Relaxed structures from a DFT study of SiCl4 adsorbed on a free monolayer of MoS2, with one top S in 16 missing

They can include metastable forms and reference structures, such as a clean host or a free molecule. Learned potentials proposed many of the starting structures, and made any amorphous part.

A slab (Cl4Mo16S31Si), relaxed in r2SCAN+rVV10 with the first atom held:
52
Lattice="12.6927 0 0 -6.3464 10.9922 0 0 0 24" pbc="T T F"
S 1.587 0.916 5.052
S 6.331 9.179 5.001
S 4.747 0.937 5.102
S 7.913 0.937 5.1
S 11.074 0.917 5.051
S -0.016 3.68 5.075
S 3.167 3.676 5.089
S 6.331 3.678 5.099
S 9.494 3.677 5.09
S -1.605 6.432 5.075
S 1.573 6.432 5.074
S 4.767 6.427 5.05
S 7.894 6.426 5.051
S -3.196 9.201 5.051
S -0.016 9.191 5.089
S 3.165 9.202 5.051
Mo -0.016 1.819 6.606
Mo 3.151 1.84 6.645
Mo 9.509 1.84 6.643
Mo -1.607 4.596 6.633
Mo 1.575 4.596 6.631
Mo 4.751 4.609 6.642
Mo 7.91 4.609 6.643
Mo -3.217 7.362 6.606
Mo -0.016 7.352 6.631
Mo 3.184 7.362 6.605
Mo 6.33 7.402 6.568
Mo -4.823 10.067 6.569
Mo -1.615 10.095 6.645
Mo 1.583 10.096 6.643
Mo 4.792 10.067 6.569
Mo 6.331 1.851 6.661
S 1.523 0.862 8.161
S 4.733 0.929 8.207
S 7.929 0.928 8.208
S 11.136 0.863 8.162
S -0.015 3.66 8.172
S 3.154 3.688 8.195
S 6.33 3.698 8.207
S 9.507 3.685 8.197
S -1.622 6.443 8.172
S 1.59 6.442 8.171
S 4.782 6.506 8.161
S 7.878 6.506 8.161
S -3.275 9.173 8.161
S -0.014 9.173 8.196
S 3.242 9.174 8.161
Cl 3.005 1.884 11.44
Cl 6.311 1.889 11.483
Cl -1.685 10.016 11.461
Si 4.651 0.932 12.132
Cl 4.624 0.936 14.153

A slab (Cl4Mo16S31Si), relaxed in r2SCAN+rVV10 with the first atom held:
52
Lattice="12.6927 0 0 -6.3464 10.9922 0 0 0 24" pbc="T T F"
S 1.587 0.916 5.052
S 11.076 0.919 5.049
S 4.768 6.423 5.044
S 7.898 6.424 5.049
S 3.165 9.201 5.044
S 6.334 9.179 4.995
S 4.749 0.936 5.101
S 7.914 0.937 5.1
S -0.015 3.68 5.077
S 3.167 3.675 5.089
S 6.333 3.676 5.099
S 9.495 3.676 5.092
S -1.603 6.43 5.077
S 1.572 6.43 5.073
S -3.195 9.2 5.052
S -0.017 9.189 5.089
Mo -0.015 1.818 6.607
Mo 3.153 1.839 6.644
Mo 9.51 1.838 6.645
Mo -1.606 4.595 6.634
Mo 1.577 4.596 6.632
Mo 4.751 4.607 6.64
Mo 7.911 4.608 6.644
Mo -3.215 7.362 6.607
Mo -0.014 7.351 6.632
Mo 3.186 7.361 6.599
Mo 6.332 7.401 6.561
Mo -4.823 10.066 6.568
Mo -1.613 10.095 6.644
Mo 1.584 10.095 6.64
Mo 4.794 10.067 6.561
Mo 6.332 1.85 6.66
S 4.787 6.506 8.148
S 3.246 9.176 8.148
S 1.525 0.861 8.162
S 4.734 0.927 8.209
S 7.929 0.925 8.208
S 11.138 0.858 8.161
S -0.014 3.66 8.173
S 3.155 3.685 8.196
S 6.33 3.696 8.208
S 9.508 3.684 8.198
S -1.62 6.442 8.173
S 1.594 6.442 8.171
S 7.876 6.508 8.161
S -3.274 9.174 8.162
S -0.013 9.174 8.196
Cl 5.376 8.624 11.095
Cl 3.728 5.783 11.529
Cl 2.093 8.65 11.537
Si 3.824 7.736 12.047
Cl 4.1 7.888 14.043
